Relaxed structures: Pm-3m ScAl3(100) on Pnma SrRuO3(010)

2 cells of ScAl3(100) on 1 of SrRuO3(010), with [01-1] along [100]; the film is strained by −3.5% and −4.1% in the plane and +2.4% along its normal. The learned potential PET-MAD placed the film on the substrate, for up to three pairs of terminations. DFT then relaxed up to 6 Å on each side of the interface, with the rest of the substrate held and the rest of the film rigid, and the same atoms of each slab alone.

The interface (18 Al, 18 O, 6 Ru, 6 Sc and 6 Sr atoms), relaxed in r2SCAN+rVV10:
54
Lattice="5.5315 0 0 0 5.5681 0 0 0 35.84" pbc="T T F"
Sr 2.642 0.018 6.63
Sr 5.408 2.766 6.63
O 2.786 3.092 6.63
O 0.02 5.261 6.63
O 3.987 1.23 8.367
O 1.221 1.554 8.367
Ru 0 0 8.592
Ru 2.766 2.784 8.592
O 4.31 4.014 8.817
O 1.545 4.338 8.817
O 5.511 0.307 10.554
O 2.745 2.476 10.554
Sr 0.124 2.802 10.554
Sr 2.889 5.55 10.554
O 4.296 4.029 12.271
O 1.53 4.324 12.271
Ru 0 0.004 12.521
Ru 2.766 2.78 12.521
O 3.99 1.234 12.687
O 1.224 1.55 12.687
Sr 5.407 2.793 14.398
O 2.789 3.016 14.419
O 0.023 5.337 14.419
Sr 2.642 5.56 14.398
O 3.817 1.023 16.35
O 1.051 1.762 16.35
O 4.532 3.837 16.563
O 1.767 4.517 16.561
Ru 0.038 0.039 16.762
Ru 2.803 2.747 16.762
Sc 0.196 2.845 17.77
Sc 2.964 5.506 17.769
Al 0.132 0.075 19.148
Al 2.896 2.709 19.148
Al 1.506 4.172 20.945
Al 4.272 4.181 20.945
Al 1.515 1.389 21
Al 4.281 1.396 20.999
Al 0.124 0.001 23.094
Al 2.89 2.784 23.094
Sc 0.124 2.79 23.151
Sc 2.89 5.563 23.151
Al 1.507 1.392 25.196
Al 4.271 1.393 25.197
Al 1.506 4.177 25.197
Al 4.273 4.177 25.196
Al 0.122 0 27.325
Sc 2.887 0.001 27.258
Sc 0.121 2.785 27.258
Al 2.888 2.784 27.325
Al 1.506 1.396 29.437
Al 4.272 1.395 29.432
Al 1.506 4.179 29.432
Al 4.271 4.18 29.437

The strained slab of Pm-3m ScAl3(100) alone (18 Al and 6 Sc atoms), relaxed in r2SCAN+rVV10:
24
Lattice="5.5315 0 0 0 5.5681 0 0 0 24" pbc="T T F"
Sc 2.872 0.002 6.7
Sc 0.106 2.786 6.7
Al 0.106 0.002 6.888
Al 2.872 2.786 6.888
Al 1.489 1.394 8.833
Al 4.255 1.394 8.833
Al 1.489 4.178 8.833
Al 4.255 4.178 8.833
Al 0.106 0.002 10.945
Sc 2.872 0.001 10.928
Sc 0.106 2.786 10.928
Al 2.872 2.786 10.945
Al 1.49 1.393 13.006
Al 4.254 1.394 13.007
Al 1.489 4.178 13.007
Al 4.256 4.178 13.006
Al 0.105 0.001 15.135
Sc 2.87 0.002 15.068
Sc 0.104 2.786 15.068
Al 2.87 2.785 15.135
Al 1.489 1.397 17.247
Al 4.255 1.396 17.242
Al 1.489 4.18 17.242
Al 4.254 4.181 17.247

The interface (18 Al, 18 O, 6 Ru, 6 Sc and 6 Sr atoms), relaxed in r2SCAN+rVV10:
54
Lattice="5.5315 0 0 0 5.5681 0 0 0 35.84" pbc="T T F"
Sr 2.642 0.018 6.826
Sr 5.408 2.766 6.826
O 2.786 3.092 6.826
O 0.02 5.261 6.826
O 3.987 1.23 8.562
O 1.221 1.554 8.562
Ru 0 0 8.788
Ru 2.766 2.784 8.788
O 4.31 4.014 9.013
O 1.545 4.338 9.013
O 5.511 0.307 10.75
O 2.745 2.476 10.75
Sr 0.124 2.802 10.75
Sr 2.889 5.55 10.75
O 4.315 4.006 12.479
O 1.549 4.346 12.479
Ru 5.529 0.001 12.728
Ru 2.763 2.782 12.728
O 3.959 1.208 12.911
O 1.194 1.576 12.91
O 2.776 3.028 14.624
O 0.01 5.324 14.624
Sr 2.649 0.01 14.717
Sr 5.415 2.774 14.716
O 3.891 1.139 16.579
O 1.126 1.644 16.579
O 4.458 3.867 16.787
O 1.692 4.486 16.787
Ru 5.522 0.012 16.89
Ru 2.756 2.772 16.89
Al 3.969 1.21 18.482
Al 1.203 1.574 18.482
Al 4.325 4.005 18.59
Al 1.559 4.346 18.59
Al 0.035 0.002 20.79
Sc 2.801 0.001 20.82
Sc 0.035 2.782 20.82
Al 2.801 2.781 20.79
Al 1.416 1.394 22.898
Al 4.181 1.39 22.898
Al 1.42 4.179 22.898
Al 4.186 4.173 22.898
Sc 2.8 0 24.993
Sc 0.035 2.784 24.993
Al 2.802 2.783 24.98
Al 0.036 5.567 24.98
Al 1.419 1.397 27.093
Al 4.182 1.397 27.093
Al 1.416 4.181 27.093
Al 4.184 4.181 27.093
Al 0.032 0.005 29.137
Al 2.798 2.789 29.137
Sc 2.797 0.004 29.164
Sc 0.031 2.788 29.164

The strained slab of Pm-3m ScAl3(100) alone (18 Al and 6 Sc atoms), relaxed in r2SCAN+rVV10:
24
Lattice="5.5315 0 0 0 5.5681 0 0 0 24" pbc="T T F"
Al 1.444 1.389 6.813
Al 4.209 1.392 6.813
Al 1.446 4.174 6.813
Al 4.212 4.176 6.813
Sc 0.062 2.783 8.926
Al 2.828 2.783 8.897
Al 0.062 5.567 8.897
Sc 2.828 5.567 8.926
Al 1.445 1.391 10.998
Al 4.211 1.39 10.998
Al 1.445 4.175 10.998
Al 4.21 4.175 10.998
Sc 0.061 2.783 13.078
Al 2.829 2.782 13.064
Al 0.063 5.566 13.064
Sc 2.827 5.567 13.078
Al 1.446 1.396 15.178
Al 4.209 1.395 15.177
Al 1.443 4.179 15.177
Al 4.211 4.18 15.178
Al 0.059 0.003 17.222
Sc 2.823 0.002 17.248
Sc 0.058 2.786 17.248
Al 2.825 2.787 17.222
